Relaxed crystal structures

La3Co2TlSn6 (Cmmm), relaxed in r2SCAN:
{"group": "Cmmm", "cell": {"a": 4.628, "b": 27.854, "c": 4.638}, "sites": [["La", "2a", 0, 0, 0], ["La", "4j", 0, 0.3152, 0.5], ["Co", "4i", 0, 0.1281, 0], ["Tl", "2c", 0.5, 0, 0.5], ["Sn", "4i", 0, 0.2178, 0], ["Sn", "4i", 0, 0.4088, 0], ["Sn", "4j", 0, 0.0911, 0.5]]}

LaMnCoSn2 (P4/nmm), relaxed in r2SCAN:
{"group": "P4/nmm", "origin": 2, "cell": {"a": 4.466, "c": 11.337}, "sites": [["La", "2c", 0.25, 0.25, 0.2661], ["Mn", "2a", 0.75, 0.25, 0], ["Co", "2c", 0.25, 0.25, 0.6221], ["Sn", "2c", 0.25, 0.25, 0.8504], ["Sn", "2b", 0.75, 0.25, 0.5]]}

Y2MnCoSn2 (P21/m), relaxed in r2SCAN:
{"group": "P2_1/m", "cell": {"a": 7.325, "b": 4.571, "c": 7.903, "beta": 92.33}, "sites": [["Y", "2e", 0.0063, 0.25, 0.7238], ["Y", "2e", 0.5063, 0.25, 0.8147], ["Mn", "2e", 0.3402, 0.25, 0.4295], ["Co", "2e", 0.8331, 0.25, 0.0621], ["Sn", "2e", 0.2074, 0.25, 0.095], ["Sn", "2e", 0.7244, 0.25, 0.3893]]}

LaCoSn (P63/mmc), relaxed in r2SCAN:
{"group": "P6_3/mmc", "cell": {"a": 4.65, "c": 7.981}, "sites": [["La", "2a", 0, 0, 0], ["Co", "2d", "1/3", "2/3", 0.75], ["Sn", "2c", "1/3", "2/3", 0.25]]}

Mn6Co3Sn7 (R-3m), relaxed in r2SCAN:
{"group": "R-3m", "cell": {"a": 5.462, "c": 33.411}, "sites": [["Mn", "18h", 0.4983, 0.5017, 0.1316], ["Co", "9e", 0.5, 0, 0], ["Sn", "3a", 0, 0, 0], ["Sn", "6c", 0, 0, 0.1307], ["Sn", "6c", 0, 0, 0.2716], ["Sn", "6c", 0, 0, 0.3946]]}

Sc5CoSn3 (P63/mcm), relaxed in r2SCAN:
{"group": "P6_3/mcm", "cell": {"a": 8.574, "c": 6.082}, "sites": [["Sc", "4d", "1/3", "2/3", 0], ["Sc", "6g", 0.2431, 0, 0.25], ["Co", "2b", 0, 0, 0], ["Sn", "6g", 0.6045, 0, 0.25]]}

YCoSn (P4/nmm), relaxed in r2SCAN:
{"group": "P4/nmm", "origin": 2, "cell": {"a": 4.457, "c": 6.606}, "sites": [["Y", "2c", 0.25, 0.25, 0.2876], ["Co", "2a", 0.75, 0.25, 0], ["Sn", "2c", 0.25, 0.25, 0.7815]]}

ScCoSn (P4/nmm), relaxed in r2SCAN:
{"group": "P4/nmm", "origin": 2, "cell": {"a": 4.263, "c": 6.36}, "sites": [["Sc", "2c", 0.25, 0.25, 0.2721], ["Co", "2a", 0.75, 0.25, 0], ["Sn", "2c", 0.25, 0.25, 0.7575]]}

ThCoSn (P4/nmm), relaxed in r2SCAN:
{"group": "P4/nmm", "origin": 2, "cell": {"a": 4.54, "c": 6.809}, "sites": [["Th", "2c", 0.25, 0.25, 0.2802], ["Co", "2a", 0.75, 0.25, 0], ["Sn", "2c", 0.25, 0.25, 0.7843]]}

YThCo2Sn2 (P4/nmm), relaxed in r2SCAN:
{"group": "P4/nmm", "origin": 2, "cell": {"a": 4.504, "c": 13.389}, "sites": [["Y", "2c", 0.25, 0.25, 0.8944], ["Th", "2c", 0.25, 0.25, 0.3903], ["Co", "4f", 0.75, 0.25, 0.2459], ["Sn", "2c", 0.25, 0.25, 0.1374], ["Sn", "2c", 0.25, 0.25, 0.6474]]}
